Relaxed surfaces of La3RuPt2In3 (Pnma)

Miller indices refer to the conventional cell with roughly a = 7.5 Å, b = 13.5 Å, c = 8.5 Å. A slab's termination, or an adsorbate's site, needn't be the most stable one. Unless it was free, the lattice is the bulk crystal's, which may come from another functional.

A (230) slab (36 In, 36 La, 24 Pt and 12 Ru atoms), relaxed in RPBE:
108
Lattice="8.6891 0 0 0 35.3795 0 0 0 22.9405" pbc="T T F"
La 1.223 11.787 8.113
La 3.122 29.477 8.113
La 2.645 5.849 8.185
Pt 3.16 9.234 8.201
La 1.7 23.539 8.185
Pt 1.184 26.924 8.201
In 0.372 8.517 8.319
Pt 1.005 15.159 8.296
In 3.972 26.207 8.319
Pt 3.34 32.849 8.296
La 1.758 0.119 8.378
In 7.931 5.545 8.418
In 4.988 11.456 8.373
In 3.736 14.39 8.394
La 2.587 17.809 8.378
In 5.102 23.235 8.418
In 8.046 29.145 8.373
In 0.608 32.08 8.394
In 3.928 2.663 8.481
Ru 1.162 3.489 8.538
In 7.916 17.376 8.524
In 0.416 20.353 8.481
Ru 3.182 21.179 8.538
In 5.117 35.066 8.524
La 7.287 2.326 9.141
La 7.034 14.136 9.116
La 5.747 20.016 9.141
La 6 31.826 9.116
La 5.803 8.253 9.208
Ru 7.83 10.96 9.152
La 7.231 25.943 9.208
Ru 5.204 28.649 9.152
Pt 5.346 4.979 9.391
Pt 5.275 16.747 9.377
Pt 7.688 22.669 9.391
Pt 7.758 34.437 9.377
Ru 3.283 0.699 10.746
Pt 1.106 6.784 10.702
Pt 3.147 12.614 10.725
Ru 1.062 18.389 10.746
Pt 3.239 24.473 10.702
Pt 1.197 30.304 10.725
La 1.616 3.555 11.022
La 2.699 9.49 11.006
La 2.728 21.245 11.022
La 1.645 27.18 11.006
La 1.502 15.426 11.135
La 2.842 33.116 11.135
In 3.803 6.251 11.394
In 8.102 9.019 11.431
In 0.429 12.11 11.356
In 0.542 23.941 11.394
In 4.931 26.709 11.431
In 3.915 29.8 11.356
In 0.587 0.224 11.51
In 4.886 2.993 11.546
In 3.758 17.914 11.51
In 8.147 20.683 11.546
In 4.774 14.823 11.584
In 8.26 32.513 11.584
La 5.847 11.508 11.805
La 7.187 29.197 11.805
La 7.073 5.689 11.919
La 7.044 17.443 11.935
La 5.961 23.379 11.919
La 5.99 35.133 11.935
Pt 7.583 2.46 12.239
Ru 5.406 8.544 12.194
Pt 7.492 14.319 12.216
Pt 5.45 20.15 12.239
Ru 7.627 26.234 12.194
Pt 5.542 32.009 12.216
Pt 3.343 4.265 13.549
Pt 1.001 21.955 13.549
Pt 0.931 10.186 13.563
Pt 3.414 27.876 13.563
La 2.886 0.99 13.733
La 1.459 18.68 13.733
La 1.402 6.917 13.8
La 2.689 12.797 13.825
Ru 3.485 15.974 13.788
La 2.942 24.607 13.8
La 1.655 30.487 13.825
Ru 0.859 33.664 13.788
Ru 7.527 5.755 14.403
In 3.572 9.557 14.416
Ru 5.507 23.444 14.403
In 0.773 27.247 14.416
In 0.758 3.699 14.523
In 4.761 6.58 14.459
In 8.081 12.543 14.547
In 3.587 21.388 14.523
In 8.273 24.27 14.459
In 4.953 30.233 14.547
In 8.317 0.727 14.622
La 6.931 9.124 14.562
Pt 5.349 11.775 14.644
In 0.643 15.478 14.568
In 4.717 18.416 14.622
La 6.102 26.814 14.562
Pt 7.684 29.464 14.644
In 3.701 33.168 14.568
Pt 5.529 0.01 14.739
Pt 7.505 17.7 14.739
La 6.044 3.394 14.756
La 5.567 15.146 14.827
La 6.989 21.084 14.756
La 7.466 32.836 14.827

A (230) slab with C added as an adsorbate (1 C, 36 In, 36 La, 24 Pt and 12 Ru atoms), relaxed in RPBE with the first 60 atoms held:
109
Lattice="8.6891 0 0 0 35.3795 0 0 0 22.9405" pbc="T T F"
La 2.645 5.849 6.935
La 1.223 11.787 6.863
La 1.7 23.539 6.935
La 3.122 29.477 6.863
Pt 3.16 9.234 6.951
Pt 1.005 15.159 7.046
Pt 1.184 26.924 6.951
Pt 3.34 32.849 7.046
La 1.758 0.119 7.128
In 0.372 8.517 7.069
In 4.988 11.456 7.123
In 3.736 14.39 7.144
La 2.587 17.809 7.128
In 3.972 26.207 7.069
In 8.046 29.145 7.123
In 0.608 32.08 7.144
In 3.928 2.663 7.231
In 7.931 5.545 7.168
In 0.416 20.353 7.231
In 5.102 23.235 7.168
Ru 1.162 3.489 7.288
In 7.916 17.376 7.274
Ru 3.182 21.179 7.288
In 5.117 35.066 7.274
La 7.287 2.326 7.891
Ru 7.83 10.96 7.902
La 7.034 14.136 7.866
La 5.747 20.016 7.891
Ru 5.204 28.649 7.902
La 6 31.826 7.866
La 5.803 8.253 7.958
La 7.231 25.943 7.958
Pt 5.346 4.979 8.141
Pt 5.275 16.747 8.127
Pt 7.688 22.669 8.141
Pt 7.758 34.437 8.127
Ru 3.283 0.699 9.496
Pt 1.106 6.784 9.452
Pt 3.147 12.614 9.475
Ru 1.062 18.389 9.496
Pt 3.239 24.473 9.452
Pt 1.197 30.304 9.475
La 1.616 3.555 9.772
La 2.699 9.49 9.756
La 2.728 21.245 9.772
La 1.645 27.18 9.756
La 1.502 15.426 9.885
La 2.842 33.116 9.885
In 3.803 6.251 10.144
In 0.429 12.11 10.106
In 0.542 23.941 10.144
In 3.915 29.8 10.106
In 8.102 9.019 10.181
In 4.931 26.709 10.181
In 0.587 0.224 10.26
In 4.886 2.993 10.296
In 4.774 14.823 10.334
In 3.758 17.914 10.26
In 8.147 20.683 10.296
In 8.26 32.513 10.334
La 5.849 11.509 10.553
La 7.184 29.18 10.55
La 7.054 5.687 10.67
La 7.04 17.44 10.683
La 5.974 23.371 10.672
La 5.973 35.124 10.708
Ru 5.413 8.545 10.932
Ru 7.618 26.203 10.906
Pt 7.57 2.459 10.957
Pt 7.492 14.319 10.967
Pt 5.452 20.146 10.98
Pt 5.518 31.991 11.018
Pt 3.278 4.283 12.288
Pt 0.923 10.183 12.315
Pt 1.021 21.932 12.301
Pt 3.395 27.771 12.34
La 1.426 6.923 12.521
Ru 3.469 15.968 12.532
La 1.457 18.666 12.485
La 2.907 24.556 12.543
La 2.865 1.008 12.557
La 2.683 12.795 12.573
La 1.635 30.359 12.639
Ru 0.863 33.826 12.556
Ru 7.395 5.694 13.244
In 4.703 6.629 13.209
In 3.55 9.566 13.185
Ru 5.561 23.375 13.192
In 8.287 24.233 13.241
In 0.742 27.147 13.191
In 8.209 0.779 13.338
In 0.717 3.721 13.3
La 6.914 9.124 13.31
In 8.071 12.537 13.306
In 0.631 15.467 13.316
In 3.59 21.367 13.292
La 6.079 26.715 13.318
In 4.91 30.054 13.286
Pt 5.341 11.771 13.394
In 4.712 18.41 13.364
Pt 7.619 29.354 13.406
In 3.763 33.074 13.408
Pt 7.493 17.684 13.49
La 6.979 21.088 13.518
Pt 5.484 35.314 13.542
La 6.03 3.525 13.553
La 5.565 15.147 13.572
La 7.207 32.686 13.616
C 1.426 32.583 13.729

A (230) slab with C added as an adsorbate (1 C, 36 In, 36 La, 24 Pt and 12 Ru atoms), relaxed in RPBE with the first 60 atoms held:
109
Lattice="8.6891 0 0 0 35.3795 0 0 0 22.9405" pbc="T T F"
La 2.645 5.849 6.935
La 1.223 11.787 6.863
La 1.7 23.539 6.935
La 3.122 29.477 6.863
Pt 3.16 9.234 6.951
Pt 1.005 15.159 7.046
Pt 1.184 26.924 6.951
Pt 3.34 32.849 7.046
La 1.758 0.119 7.128
In 0.372 8.517 7.069
In 4.988 11.456 7.123
In 3.736 14.39 7.144
La 2.587 17.809 7.128
In 3.972 26.207 7.069
In 8.046 29.145 7.123
In 0.608 32.08 7.144
In 3.928 2.663 7.231
In 7.931 5.545 7.168
In 0.416 20.353 7.231
In 5.102 23.235 7.168
Ru 1.162 3.489 7.288
In 7.916 17.376 7.274
Ru 3.182 21.179 7.288
In 5.117 35.066 7.274
La 7.287 2.326 7.891
Ru 7.83 10.96 7.902
La 7.034 14.136 7.866
La 5.747 20.016 7.891
Ru 5.204 28.649 7.902
La 6 31.826 7.866
La 5.803 8.253 7.958
La 7.231 25.943 7.958
Pt 5.346 4.979 8.141
Pt 5.275 16.747 8.127
Pt 7.688 22.669 8.141
Pt 7.758 34.437 8.127
Ru 3.283 0.699 9.496
Pt 1.106 6.784 9.452
Pt 3.147 12.614 9.475
Ru 1.062 18.389 9.496
Pt 3.239 24.473 9.452
Pt 1.197 30.304 9.475
La 1.616 3.555 9.772
La 2.699 9.49 9.756
La 2.728 21.245 9.772
La 1.645 27.18 9.756
La 1.502 15.426 9.885
La 2.842 33.116 9.885
In 3.803 6.251 10.144
In 0.429 12.11 10.106
In 0.542 23.941 10.144
In 3.915 29.8 10.106
In 8.102 9.019 10.181
In 4.931 26.709 10.181
In 0.587 0.224 10.26
In 4.886 2.993 10.296
In 4.774 14.823 10.334
In 3.758 17.914 10.26
In 8.147 20.683 10.296
In 8.26 32.513 10.334
La 7.077 5.717 10.575
La 5.862 11.506 10.554
La 7.182 29.205 10.552
La 7.043 17.445 10.684
La 5.969 23.376 10.672
La 6.001 35.144 10.685
Ru 5.408 8.507 10.892
Ru 7.63 26.237 10.937
Pt 7.491 14.325 10.959
Pt 5.453 20.15 10.983
Pt 5.539 32.019 10.971
Pt 7.587 2.567 11.066
Pt 3.308 4.202 12.326
Pt 1.015 10.231 12.291
Pt 1.013 21.961 12.3
Pt 3.418 27.872 12.316
La 2.852 0.959 12.47
Ru 3.494 15.989 12.537
La 1.463 18.691 12.484
La 2.933 24.606 12.54
Ru 0.888 33.632 12.533
La 1.545 6.962 12.62
La 2.724 12.815 12.575
La 1.663 30.472 12.574
In 3.711 9.577 13.083
In 4.862 6.474 13.18
Ru 5.541 23.425 13.169
In 8.286 24.282 13.22
In 0.78 27.241 13.175
In 0.696 3.653 13.262
In 8.122 12.597 13.301
In 0.668 15.497 13.325
In 3.591 21.396 13.281
La 6.105 26.808 13.31
In 4.963 30.22 13.299
In 3.721 33.15 13.307
In 8.329 0.662 13.372
La 7.091 9.187 13.422
Pt 5.398 11.822 13.4
In 4.724 18.431 13.371
Pt 7.692 29.458 13.394
Pt 5.529 0.021 13.504
Ru 7.523 5.681 13.521
Pt 7.513 17.703 13.489
La 6.99 21.111 13.514
La 5.912 3.1 13.573
La 5.587 15.166 13.575
La 7.485 32.799 13.584
C 8.234 7.077 14.288

A (230) slab (36 In, 36 La, 24 Pt and 12 Ru atoms), relaxed in RPBE with the first 60 atoms held:
108
Lattice="8.6891 0 0 0 35.3795 0 0 0 22.9405" pbc="T T F"
La 2.645 5.849 6.935
La 1.223 11.787 6.863
La 1.7 23.539 6.935
La 3.122 29.477 6.863
Pt 3.16 9.234 6.951
Pt 1.005 15.159 7.046
Pt 1.184 26.924 6.951
Pt 3.34 32.849 7.046
La 1.758 0.119 7.128
In 0.372 8.517 7.069
In 4.988 11.456 7.123
In 3.736 14.39 7.144
La 2.587 17.809 7.128
In 3.972 26.207 7.069
In 8.046 29.145 7.123
In 0.608 32.08 7.144
In 3.928 2.663 7.231
In 7.931 5.545 7.168
In 0.416 20.353 7.231
In 5.102 23.235 7.168
Ru 1.162 3.489 7.288
In 7.916 17.376 7.274
Ru 3.182 21.179 7.288
In 5.117 35.066 7.274
La 7.287 2.326 7.891
Ru 7.83 10.96 7.902
La 7.034 14.136 7.866
La 5.747 20.016 7.891
Ru 5.204 28.649 7.902
La 6 31.826 7.866
La 5.803 8.253 7.958
La 7.231 25.943 7.958
Pt 5.346 4.979 8.141
Pt 5.275 16.747 8.127
Pt 7.688 22.669 8.141
Pt 7.758 34.437 8.127
Ru 3.283 0.699 9.496
Pt 1.106 6.784 9.452
Pt 3.147 12.614 9.475
Ru 1.062 18.389 9.496
Pt 3.239 24.473 9.452
Pt 1.197 30.304 9.475
La 1.616 3.555 9.772
La 2.699 9.49 9.756
La 2.728 21.245 9.772
La 1.645 27.18 9.756
La 1.502 15.426 9.885
La 2.842 33.116 9.885
In 3.803 6.251 10.144
In 0.429 12.11 10.106
In 0.542 23.941 10.144
In 3.915 29.8 10.106
In 8.102 9.019 10.181
In 4.931 26.709 10.181
In 0.587 0.224 10.26
In 4.886 2.993 10.296
In 4.774 14.823 10.334
In 3.758 17.914 10.26
In 8.147 20.683 10.296
In 8.26 32.513 10.334
La 7.183 29.196 10.55
La 5.851 11.51 10.553
La 7.057 5.684 10.668
La 7.04 17.441 10.686
La 5.972 23.373 10.668
La 5.994 35.132 10.687
Ru 5.405 8.542 10.936
Ru 7.633 26.24 10.939
Pt 7.583 2.464 10.98
Pt 7.493 14.32 10.963
Pt 5.453 20.151 10.981
Pt 5.542 32.008 10.959
Pt 3.322 4.279 12.292
Pt 0.929 10.18 12.314
Pt 1.016 21.96 12.3
Pt 3.417 27.872 12.313
La 2.89 0.995 12.485
La 1.426 6.918 12.529
Ru 3.487 15.98 12.54
La 1.457 18.679 12.484
La 2.929 24.604 12.534
Ru 0.859 33.669 12.539
La 2.688 12.791 12.572
La 1.656 30.48 12.572
Ru 7.461 5.699 13.197
In 4.74 6.596 13.224
In 3.564 9.557 13.173
Ru 5.552 23.406 13.167
In 8.289 24.28 13.218
In 0.782 27.245 13.173
In 0.762 3.708 13.286
La 6.922 9.121 13.309
In 8.076 12.54 13.301
In 0.641 15.473 13.315
In 3.587 21.391 13.279
La 6.111 26.814 13.307
In 4.959 30.233 13.297
In 3.702 33.165 13.316
In 8.313 0.738 13.363
Pt 5.346 11.768 13.392
In 4.721 18.426 13.369
Pt 7.687 29.457 13.387
Pt 5.53 -0.001 13.49
La 6.057 3.45 13.528
Pt 7.504 17.691 13.489
La 6.985 21.115 13.516
La 5.562 15.152 13.579
La 7.474 32.843 13.58
